Relaxed structures: P42/mnm MgF2(110) on Pm-3m LaAlO3(110)

3 cells of MgF2(110) on 3 of LaAlO3(110), with [1-10] along [1-11]; the film is strained by +1.8% and +0.8% in the plane and −0.5% along its normal. The learned potential PET-MAD placed the film on the substrate, for up to three pairs of terminations. DFT then relaxed up to 6 Å on each side of the interface, with the rest of the substrate held and the rest of the film rigid, and the same atoms of each slab alone.

The strained slab of P42/mnm MgF2(110) alone (72 F and 36 Mg atoms), relaxed in r2SCAN+rVV10:
108
Lattice="3.7748 5.3384 0 -7.5497 5.3384 0 0 0 32" pbc="T T F"
F 1.163 2.33 6.619
F -1.354 4.109 6.619
F -3.87 5.889 6.619
Mg -0.096 3.219 7.734
Mg -2.613 4.998 7.734
Mg -5.129 6.778 7.735
F -1.274 1.552 7.797
F -3.791 3.332 7.796
F 1.082 4.885 7.801
F -6.307 5.111 7.797
F -1.434 6.664 7.801
F -3.951 8.444 7.801
Mg 3.05 4.998 7.99
Mg 0.533 6.778 7.99
Mg -1.983 8.557 7.99
F 1.161 2.329 9.15
F -1.355 4.108 9.15
F -3.872 5.888 9.15
F 3.05 4.999 9.903
F 0.533 6.779 9.903
F -1.983 8.558 9.903
Mg 1.162 2.33 11.113
Mg -1.355 4.109 11.113
Mg -3.871 5.889 11.113
F -0.843 2.164 11.153
F -3.359 3.944 11.153
F 0.65 4.275 11.151
F -5.876 5.723 11.153
Mg 1.791 5.889 11.188
F -1.866 6.055 11.151
Mg -0.725 7.668 11.188
F -4.383 7.834 11.151
Mg -3.242 9.448 11.188
F 3.05 4.999 12.428
F 0.533 6.778 12.428
F -1.983 8.558 12.428
F 1.161 2.331 13.12
F -1.355 4.11 13.12
F -3.872 5.889 13.12
F -1.24 1.6 14.388
Mg -0.096 3.22 14.388
F -3.756 3.38 14.388
F 1.046 4.841 14.389
Mg -2.613 5 14.388
Mg 3.049 5 14.388
F -6.273 5.159 14.388
F -1.471 6.621 14.389
Mg -5.13 6.779 14.388
Mg 0.532 6.78 14.388
F -3.987 8.4 14.389
Mg -1.985 8.559 14.388
F 1.162 2.33 15.656
F -1.354 4.109 15.656
F -3.871 5.889 15.656
F 3.049 5 16.348
F 0.532 6.779 16.348
F -1.984 8.559 16.348
F -0.842 2.172 17.618
Mg 1.161 2.331 17.616
F -3.358 3.951 17.618
Mg -1.355 4.111 17.616
F 0.647 4.269 17.616
F -5.875 5.731 17.618
Mg -3.872 5.89 17.616
Mg 1.791 5.889 17.616
F -1.869 6.049 17.616
Mg -0.726 7.669 17.616
F -4.386 7.828 17.616
Mg -3.242 9.448 17.616
F 3.05 4.999 18.884
F 0.533 6.778 18.884
F -1.983 8.558 18.884
F 1.161 2.331 19.577
F -1.355 4.11 19.577
F -3.872 5.889 19.577
Mg -0.095 3.222 20.814
Mg -2.612 5.001 20.814
Mg -5.128 6.781 20.814
F -1.235 1.608 20.857
F -3.751 3.388 20.857
F 1.045 4.834 20.855
Mg 3.05 5 20.891
F -6.268 5.167 20.857
F -1.471 6.614 20.855
Mg 0.533 6.78 20.891
F -3.988 8.393 20.855
Mg -1.983 8.559 20.891
F 1.164 2.332 22.099
F -1.352 4.112 22.099
F -3.869 5.891 22.099
F 3.043 4.996 22.856
F 0.526 6.776 22.856
F -1.99 8.555 22.856
Mg 1.162 2.328 24.006
Mg -1.355 4.107 24.006
Mg -3.871 5.887 24.006
F -0.804 2.215 24.208
F -3.321 3.995 24.208
F 0.614 4.219 24.216
F -5.837 5.774 24.208
F -1.903 5.999 24.216
F -4.419 7.778 24.216
Mg 1.789 5.889 24.254
Mg -0.728 7.669 24.254
Mg -3.244 9.448 24.254
F 3.05 5.003 25.386
F 0.533 6.783 25.386
F -1.983 8.562 25.386
